Relaxed crystal structures

CoGa2N3 (P-4m2), relaxed in r2SCAN:
{"group": "P-4m2", "cell": {"a": 3.165, "c": 13.059}, "sites": [["Co", "2g", 0, 0.5, 0.0717], ["Ga", "2g", 0, 0.5, 0.76], ["Ga", "2g", 0, 0.5, 0.4134], ["N", "1a", 0, 0, 0], ["N", "2f", 0.5, 0.5, 0.1549], ["N", "2e", 0, 0, 0.327], ["N", "1c", 0.5, 0.5, 0.5]]}

NiGa4N5 (P-4m2), relaxed in r2SCAN:
{"group": "P-4m2", "cell": {"a": 3.163, "c": 22.248}, "sites": [["Ni", "2g", 0, 0.5, 0.0435], ["Ga", "2g", 0, 0.5, 0.856], ["Ga", "2g", 0, 0.5, 0.2458], ["Ga", "2g", 0, 0.5, 0.6525], ["Ga", "2g", 0, 0.5, 0.4492], ["N", "1a", 0, 0, 0], ["N", "2f", 0.5, 0.5, 0.0941], ["N", "2e", 0, 0, 0.1951], ["N", "2f", 0.5, 0.5, 0.2966], ["N", "2e", 0, 0, 0.3983], ["N", "1c", 0.5, 0.5, 0.5]]}

Ga4RhN5 (P-4m2), relaxed in r2SCAN:
{"group": "P-4m2", "cell": {"a": 3.217, "c": 22.323}, "sites": [["Rh", "2g", 0, 0.5, 0.0446], ["Ga", "2g", 0, 0.5, 0.8482], ["Ga", "2g", 0, 0.5, 0.2513], ["Ga", "2g", 0, 0.5, 0.6492], ["Ga", "2g", 0, 0.5, 0.4503], ["N", "1a", 0, 0, 0], ["N", "2f", 0.5, 0.5, 0.1033], ["N", "2e", 0, 0, 0.2016], ["N", "2f", 0.5, 0.5, 0.301], ["N", "2e", 0, 0, 0.4005], ["N", "1c", 0.5, 0.5, 0.5]]}

Ra3GaN3 (P63/m), relaxed in r2SCAN:
{"group": "P6_3/m", "cell": {"a": 8.354, "c": 5.846}, "sites": [["Ra", "6h", 0.36, 0.2976, 0.25], ["Ga", "2c", "1/3", "2/3", 0.25], ["N", "6h", 0.1152, 0.4297, 0.25]]}

Ba3GaN3 (Cmcm), relaxed in r2SCAN:
{"group": "Cmcm", "cell": {"a": 9.114, "b": 11.429, "c": 5.849}, "sites": [["Ba", "8g", 0.2863, 0.1198, 0.25], ["Ba", "4c", 0, 0.8902, 0.25], ["Ga", "4c", 0, 0.2943, 0.25], ["N", "8g", 0.1909, 0.3576, 0.25], ["N", "4c", 0, 0.1169, 0.25]]}

Ra3GaN3 (Cmcm), relaxed in r2SCAN:
{"group": "Cmcm", "cell": {"a": 9.337, "b": 11.849, "c": 5.997}, "sites": [["Ra", "8g", 0.2875, 0.1194, 0.25], ["Ra", "4c", 0, 0.8888, 0.25], ["Ga", "4c", 0, 0.2893, 0.25], ["N", "8g", 0.1868, 0.35, 0.25], ["N", "4c", 0, 0.1169, 0.25]]}

Ra3GaN3 (Pnma), relaxed in r2SCAN:
{"group": "Pnma", "cell": {"a": 12.096, "b": 5.728, "c": 10.143}, "sites": [["Ra", "4c", 0.0584, 0.25, 0.1363], ["Ra", "4c", 0.2058, 0.25, 0.7126], ["Ra", "4c", 0.4089, 0.25, 0.9983], ["Ga", "4c", 0.2855, 0.25, 0.412], ["N", "4c", 0.1306, 0.25, 0.4488], ["N", "4c", 0.344, 0.25, 0.239], ["N", "4c", 0.3832, 0.25, 0.5586]]}

Ra3GaN3 (Cmce), relaxed in r2SCAN:
{"group": "Cmce", "cell": {"a": 17.015, "b": 6.03, "c": 11.965}, "sites": [["Ra", "16g", 0.1821, 0.3283, 0.1287], ["Ra", "8f", 0, 0.1378, 0.3429], ["Ga", "8d", 0.08, 0, 0], ["N", "16g", 0.1508, 0.7925, 0.0894], ["N", "8f", 0, 0.1693, 0.0908]]}

Ra3GaN3 (P4/mmm), relaxed in r2SCAN:
{"group": "P4/mmm", "cell": {"a": 4.34, "c": 9.473}, "sites": [["Ra", "1a", 0, 0, 0], ["Ra", "2h", 0.5, 0.5, 0.2733], ["Ga", "1b", 0, 0, 0.5], ["N", "2g", 0, 0, 0.3137], ["N", "1c", 0.5, 0.5, 0]]}
